Relaxed structures: Ti3WPd2

Hydrostatic pressure was applied to Ti3WPd2. The atoms and the lattice relaxed at each pressure.

Ti3WPd2 (Cmmm), relaxed in r2SCAN (our DFT code):
{"group": "Cmmm", "cell": {"a": 4.427, "b": 13.153, "c": 3.215}, "sites": [["Pd", "4j", 0, 0.1705, 0.5], ["Ti", "2a", 0, 0, 0], ["Ti", "4i", 0, 0.3396, 0], ["W", "2c", 0, 0.5, 0.5]]}

Ti3WPd2 (Cmmm), relaxed in PBEsol (our DFT code):
{"group": "Cmmm", "cell": {"a": 4.389, "b": 13.07, "c": 3.192}, "sites": [["Pd", "4j", 0, 0.1708, 0.5], ["Ti", "2a", 0, 0, 0], ["Ti", "4i", 0, 0.3396, 0], ["W", "2c", 0, 0.5, 0.5]]}

Ti3WPd2 (Cmmm), relaxed in SG4 (VASP):
{"group": "Cmmm", "cell": {"a": 4.39, "b": 13.072, "c": 3.195}, "sites": [["Pd", "4j", 0, 0.1705, 0.5], ["Ti", "2a", 0, 0, 0], ["Ti", "4i", 0, 0.3391, 0], ["W", "2c", 0, 0.5, 0.5]]}

Ti3WPd2 (Cmmm), relaxed in r2SCAN+SOC (our DFT code):
{"group": "Cmmm", "cell": {"a": 4.429, "b": 13.157, "c": 3.212}, "sites": [["Pd", "4j", 0, 0.1704, 0.5], ["Ti", "2a", 0, 0, 0], ["Ti", "4i", 0, 0.3395, 0], ["W", "2c", 0, 0.5, 0.5]]}

Ti3WPd2 (Cmmm), relaxed in HSE06 (our DFT code):
{"group": "Cmmm", "cell": {"a": 4.412, "b": 13.096, "c": 3.232}, "sites": [["Pd", "4j", 0, 0.1699, 0.5], ["Ti", "2a", 0, 0, 0], ["Ti", "4i", 0, 0.3393, 0], ["W", "2c", 0, 0.5, 0.5]]}

Ti3WPd2 (Cmmm), relaxed in HSE12s+SOC (our DFT code):
{"group": "Cmmm", "cell": {"a": 4.413, "b": 13.088, "c": 3.227}, "sites": [["Pd", "4j", 0, 0.1701, 0.5], ["Ti", "2a", 0, 0, 0], ["Ti", "4i", 0, 0.3391, 0], ["W", "2c", 0, 0.5, 0.5]]}

Ti3WPd2 (Cmmm), relaxed in LDA (SIESTA):
{"group": "Cmmm", "cell": {"a": 4.351, "b": 12.963, "c": 3.163}, "sites": [["Pd", "4j", 0, 0.171, 0.5], ["Ti", "2a", 0, 0, 0], ["Ti", "4i", 0, 0.3394, 0], ["W", "2c", 0, 0.5, 0.5]]}

Ti3WPd2 (Cmmm), at 1.5 GPa, relaxed in r2SCAN (our DFT code):
{"group": "Cmmm", "cell": {"a": 4.413, "b": 13.113, "c": 3.208}, "sites": [["Pd", "4j", 0, 0.1705, 0.5], ["Ti", "2a", 0, 0, 0], ["Ti", "4i", 0, 0.3395, 0], ["W", "2c", 0, 0.5, 0.5]]}

Ti3WPd2 (Cmmm), at 1.5 GPa, relaxed in PBEsol (our DFT code):
{"group": "Cmmm", "cell": {"a": 4.375, "b": 13.032, "c": 3.185}, "sites": [["Pd", "4j", 0, 0.1708, 0.5], ["Ti", "2a", 0, 0, 0], ["Ti", "4i", 0, 0.3395, 0], ["W", "2c", 0, 0.5, 0.5]]}

Ti3WPd2 (Cmmm), at 1.5 GPa, relaxed in SG4 (VASP):
{"group": "Cmmm", "cell": {"a": 4.377, "b": 13.033, "c": 3.189}, "sites": [["Pd", "4j", 0, 0.1706, 0.5], ["Ti", "2a", 0, 0, 0], ["Ti", "4i", 0, 0.339, 0], ["W", "2c", 0, 0.5, 0.5]]}

Ti3WPd2 (Cmmm), at 1.5 GPa, relaxed in r2SCAN+SOC (our DFT code):
{"group": "Cmmm", "cell": {"a": 4.416, "b": 13.119, "c": 3.205}, "sites": [["Pd", "4j", 0, 0.1704, 0.5], ["Ti", "2a", 0, 0, 0], ["Ti", "4i", 0, 0.3393, 0], ["W", "2c", 0, 0.5, 0.5]]}

Ti3WPd2 (Cmmm), at 1.5 GPa, relaxed in HSE06 (our DFT code):
{"group": "Cmmm", "cell": {"a": 4.396, "b": 13.055, "c": 3.226}, "sites": [["Pd", "4j", 0, 0.1702, 0.5], ["Ti", "2a", 0, 0, 0], ["Ti", "4i", 0, 0.3392, 0], ["W", "2c", 0, 0.5, 0.5]]}

Ti3WPd2 (Cmmm), at 1.5 GPa, relaxed in HSE12s+SOC (our DFT code):
{"group": "Cmmm", "cell": {"a": 4.398, "b": 13.049, "c": 3.221}, "sites": [["Pd", "4j", 0, 0.1703, 0.5], ["Ti", "2a", 0, 0, 0], ["Ti", "4i", 0, 0.339, 0], ["W", "2c", 0, 0.5, 0.5]]}

Ti3WPd2 (Cmmm), at 1.5 GPa, relaxed in LDA (SIESTA):
{"group": "Cmmm", "cell": {"a": 4.34, "b": 12.929, "c": 3.157}, "sites": [["Pd", "4j", 0, 0.1711, 0.5], ["Ti", "2a", 0, 0, 0], ["Ti", "4i", 0, 0.3393, 0], ["W", "2c", 0, 0.5, 0.5]]}

Ti3WPd2 (Cmmm), at 3 GPa, relaxed in r2SCAN (our DFT code):
{"group": "Cmmm", "cell": {"a": 4.4, "b": 13.077, "c": 3.201}, "sites": [["Pd", "4j", 0, 0.1706, 0.5], ["Ti", "2a", 0, 0, 0], ["Ti", "4i", 0, 0.3393, 0], ["W", "2c", 0, 0.5, 0.5]]}

Ti3WPd2 (Cmmm), at 3 GPa, relaxed in PBEsol (our DFT code):
{"group": "Cmmm", "cell": {"a": 4.363, "b": 12.997, "c": 3.178}, "sites": [["Pd", "4j", 0, 0.1709, 0.5], ["Ti", "2a", 0, 0, 0], ["Ti", "4i", 0, 0.3394, 0], ["W", "2c", 0, 0.5, 0.5]]}

Ti3WPd2 (Cmmm), at 3 GPa, relaxed in SG4 (VASP):
{"group": "Cmmm", "cell": {"a": 4.364, "b": 12.997, "c": 3.182}, "sites": [["Pd", "4j", 0, 0.1707, 0.5], ["Ti", "2a", 0, 0, 0], ["Ti", "4i", 0, 0.3389, 0], ["W", "2c", 0, 0.5, 0.5]]}

Ti3WPd2 (Cmmm), at 3 GPa, relaxed in r2SCAN+SOC (our DFT code):
{"group": "Cmmm", "cell": {"a": 4.403, "b": 13.082, "c": 3.198}, "sites": [["Pd", "4j", 0, 0.1705, 0.5], ["Ti", "2a", 0, 0, 0], ["Ti", "4i", 0, 0.3392, 0], ["W", "2c", 0, 0.5, 0.5]]}

Ti3WPd2 (Cmmm), at 3 GPa, relaxed in HSE06 (our DFT code):
{"group": "Cmmm", "cell": {"a": 4.381, "b": 13.017, "c": 3.221}, "sites": [["Pd", "4j", 0, 0.1703, 0.5], ["Ti", "2a", 0, 0, 0], ["Ti", "4i", 0, 0.3391, 0], ["W", "2c", 0, 0.5, 0.5]]}

Ti3WPd2 (Cmmm), at 3 GPa, relaxed in HSE12s+SOC (our DFT code):
{"group": "Cmmm", "cell": {"a": 4.383, "b": 13.012, "c": 3.215}, "sites": [["Pd", "4j", 0, 0.1704, 0.5], ["Ti", "2a", 0, 0, 0], ["Ti", "4i", 0, 0.3389, 0], ["W", "2c", 0, 0.5, 0.5]]}

Ti3WPd2 (Cmmm), at 3 GPa, relaxed in LDA (SIESTA):
{"group": "Cmmm", "cell": {"a": 4.328, "b": 12.895, "c": 3.15}, "sites": [["Pd", "4j", 0, 0.1711, 0.5], ["Ti", "2a", 0, 0, 0], ["Ti", "4i", 0, 0.3393, 0], ["W", "2c", 0, 0.5, 0.5]]}

Ti3WPd2 (Cmmm), at 4.5 GPa, relaxed in r2SCAN (our DFT code):
{"group": "Cmmm", "cell": {"a": 4.388, "b": 13.041, "c": 3.193}, "sites": [["Pd", "4j", 0, 0.1707, 0.5], ["Ti", "2a", 0, 0, 0], ["Ti", "4i", 0, 0.3392, 0], ["W", "2c", 0, 0.5, 0.5]]}

Ti3WPd2 (Cmmm), at 4.5 GPa, relaxed in PBEsol (our DFT code):
{"group": "Cmmm", "cell": {"a": 4.351, "b": 12.962, "c": 3.171}, "sites": [["Pd", "4j", 0, 0.1709, 0.5], ["Ti", "2a", 0, 0, 0], ["Ti", "4i", 0, 0.3393, 0], ["W", "2c", 0, 0.5, 0.5]]}

Ti3WPd2 (Cmmm), at 4.5 GPa, relaxed in SG4 (VASP):
{"group": "Cmmm", "cell": {"a": 4.352, "b": 12.962, "c": 3.175}, "sites": [["Pd", "4j", 0, 0.1707, 0.5], ["Ti", "2a", 0, 0, 0], ["Ti", "4i", 0, 0.3388, 0], ["W", "2c", 0, 0.5, 0.5]]}

Ti3WPd2 (Cmmm), at 4.5 GPa, relaxed in r2SCAN+SOC (our DFT code):
{"group": "Cmmm", "cell": {"a": 4.39, "b": 13.046, "c": 3.191}, "sites": [["Pd", "4j", 0, 0.1706, 0.5], ["Ti", "2a", 0, 0, 0], ["Ti", "4i", 0, 0.3391, 0], ["W", "2c", 0, 0.5, 0.5]]}

Ti3WPd2 (Cmmm), at 4.5 GPa, relaxed in HSE06 (our DFT code):
{"group": "Cmmm", "cell": {"a": 4.367, "b": 12.98, "c": 3.215}, "sites": [["Pd", "4j", 0, 0.1705, 0.5], ["Ti", "2a", 0, 0, 0], ["Ti", "4i", 0, 0.3389, 0], ["W", "2c", 0, 0.5, 0.5]]}

Ti3WPd2 (Cmmm), at 4.5 GPa, relaxed in HSE12s+SOC (our DFT code):
{"group": "Cmmm", "cell": {"a": 4.369, "b": 12.976, "c": 3.21}, "sites": [["Pd", "4j", 0, 0.1705, 0.5], ["Ti", "2a", 0, 0, 0], ["Ti", "4i", 0, 0.3387, 0], ["W", "2c", 0, 0.5, 0.5]]}

Ti3WPd2 (Cmmm), at 4.5 GPa, relaxed in LDA (SIESTA):
{"group": "Cmmm", "cell": {"a": 4.317, "b": 12.864, "c": 3.144}, "sites": [["Pd", "4j", 0, 0.1711, 0.5], ["Ti", "2a", 0, 0, 0], ["Ti", "4i", 0, 0.3392, 0], ["W", "2c", 0, 0.5, 0.5]]}
